Relaxed structures: I4/mcm Ta2B(001) on Cmcm Sr3Sn2O7(100)

1 cell of Ta2B(001) on 1 of Sr3Sn2O7(100), with [100] along [001]; the film is strained by +0.4% and −1.0% in the plane and +0.3% along its normal. The learned potential PET-MAD placed the film on the substrate, for up to three pairs of terminations. DFT then relaxed up to 6 Å on each side of the interface, with the rest of the substrate held and the rest of the film rigid, and the same atoms of each slab alone.

The interface (10 B, 28 O, 8 Sn, 12 Sr and 20 Ta atoms), relaxed in r2SCAN+rVV10:
78
Lattice="5.7091 0 0 0 5.7909 0 0 0 44.8" pbc="T T F"
O 1.438 1.78 6.793
O 4.27 4.007 6.793
Sr 4.271 1.554 7.013
Sr 1.43 4.234 7.014
O 5.701 0.005 8.537
O 2.845 5.782 8.55
Sn 1.426 1.437 8.791
Sn 4.282 4.35 8.792
O 0.005 2.9 9.101
O 2.86 2.887 9.109
O 1.421 1.052 10.811
Sr 4.281 1.466 10.821
Sr 1.431 4.325 10.82
O 4.282 4.738 10.81
O 0 2.896 12.531
O 2.854 2.896 12.531
Sn 1.427 1.442 12.827
Sn 4.282 4.349 12.827
O 0 0 13.069
O 2.854 0 13.069
Sr 4.282 1.51 14.642
Sr 1.427 4.281 14.642
O 1.427 1.758 14.853
O 4.282 4.033 14.853
O 4.282 1.137 17.025
O 1.427 4.654 17.025
Sr 1.427 1.386 17.237
Sr 4.282 4.405 17.237
O 0 2.896 18.81
O 2.854 2.896 18.81
Sn 4.282 1.453 19.052
Sn 1.427 4.338 19.052
O 0 0 19.348
O 2.854 0 19.348
Sr 1.442 1.436 21.041
Sr 4.274 4.359 21.043
O 4.228 1.817 21.084
O 1.483 3.978 21.085
O 0.009 0.009 22.808
O 2.863 0 22.978
Sn 4.295 1.462 23.113
Sn 1.423 4.337 23.113
O 0 2.904 23.307
O 2.857 2.897 23.416
Sr 1.407 1.398 24.817
Sr 4.308 4.403 24.819
O 4.513 1.079 25.259
O 1.212 4.721 25.259
Ta 4.574 1.127 27.297
Ta 1.158 4.677 27.297
Ta 1.848 1.919 27.817
Ta 3.886 3.885 27.819
B 2.868 0.008 28.746
B 0.014 2.903 28.871
Ta 0.975 0.966 30.1
Ta 3.817 1.914 30.07
Ta 1.919 3.893 30.07
Ta 4.762 4.841 30.099
B 2.869 0.008 31.327
B 0.014 2.904 31.258
Ta 4.781 0.97 32.527
Ta 1.922 1.949 32.499
Ta 3.815 3.859 32.498
Ta 0.956 4.838 32.527
B 2.869 0.007 33.685
B 0.014 2.903 33.683
Ta 0.972 0.984 34.939
Ta 3.827 1.929 34.938
Ta 1.909 3.88 34.939
Ta 4.765 4.824 34.939
B 2.869 0.007 36.187
B 0.016 2.904 36.189
Ta 4.76 0.995 37.383
Ta 1.905 1.921 37.383
Ta 3.837 3.893 37.387
Ta 0.981 4.813 37.386
B 2.87 0.009 38.022
B 0.017 2.902 38.025

The strained slab of I4/mcm Ta2B(001) alone (10 B and 20 Ta atoms), relaxed in r2SCAN+rVV10:
30
Lattice="5.7091 0 0 0 5.7909 0 0 0 24" pbc="T T F"
Ta 4.793 0.968 6.829
Ta 1.934 1.963 6.829
Ta 3.825 3.858 6.829
Ta 0.965 4.853 6.829
B 2.879 0.015 7.953
B 0.025 2.911 7.968
Ta 0.986 0.989 9.233
Ta 3.837 1.934 9.233
Ta 1.921 3.888 9.233
Ta 4.773 4.832 9.232
B 2.879 0.015 10.433
B 0.025 2.911 10.421
Ta 4.794 0.97 11.659
Ta 1.939 1.957 11.659
Ta 3.82 3.864 11.659
Ta 0.964 4.851 11.659
B 2.88 0.014 12.835
B 0.025 2.91 12.833
Ta 0.983 0.991 14.089
Ta 3.838 1.936 14.088
Ta 1.92 3.887 14.089
Ta 4.776 4.831 14.089
B 2.88 0.014 15.337
B 0.027 2.911 15.339
Ta 4.771 1.002 16.534
Ta 1.916 1.928 16.533
Ta 3.848 3.9 16.537
Ta 0.991 4.82 16.536
B 2.881 0.016 17.172
B 0.028 2.909 17.175

The interface (10 B, 28 O, 8 Sn, 12 Sr and 20 Ta atoms), relaxed in r2SCAN+rVV10:
78
Lattice="5.7091 0 0 0 5.7909 0 0 0 44.8" pbc="T T F"
O 1.438 1.78 6.776
O 4.27 4.007 6.776
Sr 4.271 1.554 6.996
Sr 1.43 4.234 6.998
O 5.701 0.005 8.52
O 2.845 5.782 8.534
Sn 1.426 1.437 8.774
Sn 4.282 4.35 8.775
O 0.005 2.9 9.085
O 2.86 2.887 9.092
O 1.421 1.052 10.794
Sr 4.281 1.466 10.805
Sr 1.431 4.325 10.803
O 4.282 4.738 10.794
O 0 2.896 12.515
O 2.854 2.896 12.515
Sn 1.427 1.442 12.81
Sn 4.282 4.349 12.81
O 0 0 13.053
O 2.854 0 13.053
Sr 4.282 1.51 14.626
Sr 1.427 4.281 14.626
O 1.427 1.758 14.837
O 4.282 4.033 14.837
O 4.282 1.137 17.009
O 1.427 4.654 17.009
Sr 1.427 1.386 17.22
Sr 4.282 4.405 17.22
O 0 2.896 18.793
O 2.854 2.896 18.793
Sn 4.282 1.453 19.035
Sn 1.427 4.338 19.035
O 0 0 19.331
O 2.854 0 19.331
Sr 1.444 1.435 21.024
Sr 4.285 4.359 21.029
O 4.251 1.829 21.066
O 1.444 3.964 21.067
O 0.029 0.032 22.78
O 2.882 5.767 22.851
Sn 4.286 1.441 23.093
Sn 1.421 4.356 23.094
O 5.686 2.923 23.328
O 2.835 2.878 23.379
Sr 1.392 1.449 24.812
Sr 4.271 4.346 24.823
O 4.409 0.947 25.215
O 1.343 4.846 25.214
B 0.017 2.899 27.023
Ta 4.617 1.027 27.265
Ta 1.127 4.769 27.261
Ta 1.913 1.899 27.823
Ta 3.834 3.898 27.828
B 0.019 2.898 28.796
B 2.873 0.004 28.948
Ta 0.943 0.984 30.117
Ta 3.848 1.94 30.095
Ta 1.898 3.858 30.095
Ta 4.804 4.815 30.118
B 2.873 0.004 31.222
B 0.019 2.899 31.436
Ta 4.777 0.972 32.531
Ta 1.924 1.93 32.532
Ta 3.823 3.869 32.532
Ta 0.969 4.826 32.53
B 0.019 2.898 33.671
B 2.875 0.003 33.794
Ta 0.973 0.995 34.979
Ta 3.849 1.928 34.977
Ta 1.9 3.872 34.977
Ta 4.775 4.802 34.979
B 2.876 0.003 36.132
B 0.023 2.9 36.258
Ta 4.753 0.97 37.401
Ta 1.926 1.91 37.4
Ta 3.825 3.893 37.399
Ta 1 4.827 37.404
B 0.021 2.898 38.036

The strained slab of I4/mcm Ta2B(001) alone (10 B and 20 Ta atoms), relaxed in r2SCAN+rVV10:
30
Lattice="5.7091 0 0 0 5.7909 0 0 0 25.6" pbc="T T F"
B 0.03 2.905 7.279
Ta 4.757 0.968 7.955
Ta 1.942 1.905 7.953
Ta 3.826 3.905 7.953
Ta 1.011 4.843 7.955
B 0.03 2.905 9.068
B 2.884 0.01 9.296
Ta 0.95 1.006 10.382
Ta 3.864 1.97 10.385
Ta 1.905 3.84 10.385
Ta 4.819 4.805 10.382
B 2.884 0.01 11.43
B 0.03 2.905 11.695
Ta 4.788 0.978 12.804
Ta 1.935 1.936 12.805
Ta 3.834 3.875 12.805
Ta 0.98 4.832 12.804
B 0.03 2.904 13.945
B 2.886 0.009 14.068
Ta 0.984 1.001 15.253
Ta 3.86 1.934 15.251
Ta 1.911 3.878 15.251
Ta 4.786 4.808 15.252
B 2.887 0.009 16.406
B 0.034 2.906 16.532
Ta 4.764 0.976 17.674
Ta 1.937 1.916 17.673
Ta 3.836 3.899 17.673
Ta 1.011 4.833 17.677
B 0.033 2.904 18.31

The interface (10 B, 28 O, 8 Sn, 12 Sr and 20 Ta atoms), relaxed in r2SCAN+rVV10:
78
Lattice="5.7091 0 0 0 5.7909 0 0 0 44.8" pbc="T T F"
O 1.438 1.78 6.921
O 4.27 4.007 6.921
Sr 4.271 1.554 7.141
Sr 1.43 4.234 7.142
O 5.701 0.005 8.665
O 2.845 5.782 8.678
Sn 1.426 1.437 8.919
Sn 4.282 4.35 8.92
O 0.005 2.9 9.229
O 2.86 2.887 9.237
O 1.421 1.052 10.939
Sr 4.281 1.466 10.949
Sr 1.431 4.325 10.948
O 4.282 4.738 10.938
O 0 2.896 12.659
O 2.854 2.896 12.659
Sn 1.427 1.442 12.955
Sn 4.282 4.349 12.955
O 0 0 13.197
O 2.854 0 13.197
Sr 4.282 1.51 14.77
Sr 1.427 4.281 14.77
O 1.427 1.758 14.982
O 4.282 4.033 14.982
O 4.282 1.137 17.154
O 1.427 4.654 17.154
Sr 1.427 1.386 17.365
Sr 4.282 4.405 17.365
O 0 2.896 18.938
O 2.854 2.896 18.938
Sn 4.282 1.453 19.18
Sn 1.427 4.338 19.18
O 0 0 19.476
O 2.854 0 19.476
Sr 1.455 1.423 21.213
O 4.293 1.836 21.184
O 1.336 3.963 21.212
Sr 4.332 4.348 21.18
O 2.987 5.66 22.867
O 0.075 0.122 23
Sn 4.248 1.434 23.2
Sn 1.401 4.314 23.22
O 2.694 2.697 23.391
O 5.544 2.965 23.521
Sr 1.363 1.342 25.072
Sr 4.106 4.361 25.059
O 1.585 4.687 25.134
O 4.106 1.113 25.466
Ta 4.162 1.241 27.486
B 3.124 3.187 27.523
B 0.379 0.185 27.565
Ta 1.255 2.144 28.25
Ta 5.081 4.066 28.23
Ta 2.24 5.06 28.242
B 0.321 0.206 29.405
B 3.173 3.104 29.359
Ta 2.232 1.166 30.596
Ta 5.047 2.12 30.558
Ta 1.26 4.049 30.629
Ta 4.108 5.032 30.597
B 0.317 0.211 31.84
B 3.177 3.101 31.877
Ta 4.125 1.179 33.025
Ta 1.271 2.136 33.024
Ta 5.08 4.074 33.024
Ta 2.226 5.031 33.026
B 0.322 0.208 34.233
B 3.177 3.103 34.229
Ta 2.207 1.198 35.468
Ta 5.061 2.119 35.468
Ta 1.292 4.091 35.468
Ta 4.145 5.013 35.467
B 0.324 0.208 36.7
B 3.177 3.103 36.711
Ta 4.139 1.165 37.849
Ta 1.275 2.139 37.849
Ta 5.078 4.071 37.847
Ta 2.217 5.044 37.85

The strained slab of I4/mcm Ta2B(001) alone (10 B and 20 Ta atoms), relaxed in r2SCAN+rVV10:
30
Lattice="5.7091 0 0 0 5.7909 0 0 0 24" pbc="T T F"
B 0.323 0.212 6.835
B 3.178 3.107 6.835
Ta 4.129 1.182 7.496
Ta 1.274 2.137 7.497
Ta 5.081 4.078 7.497
Ta 2.226 5.032 7.497
B 0.323 0.212 8.692
B 3.178 3.107 8.691
Ta 2.23 1.174 9.93
Ta 5.084 2.145 9.93
Ta 1.271 4.07 9.93
Ta 4.125 5.04 9.93
B 0.323 0.212 11.154
B 3.178 3.107 11.156
Ta 4.127 1.181 12.354
Ta 1.273 2.139 12.352
Ta 5.082 4.076 12.353
Ta 2.228 5.034 12.354
B 0.324 0.21 13.561
B 3.179 3.106 13.558
Ta 2.209 1.2 14.796
Ta 5.063 2.121 14.796
Ta 1.294 4.093 14.797
Ta 4.147 5.016 14.795
B 0.326 0.21 16.028
B 3.179 3.106 16.039
Ta 4.141 1.167 17.178
Ta 1.277 2.142 17.178
Ta 5.08 4.074 17.175
Ta 2.219 5.047 17.178
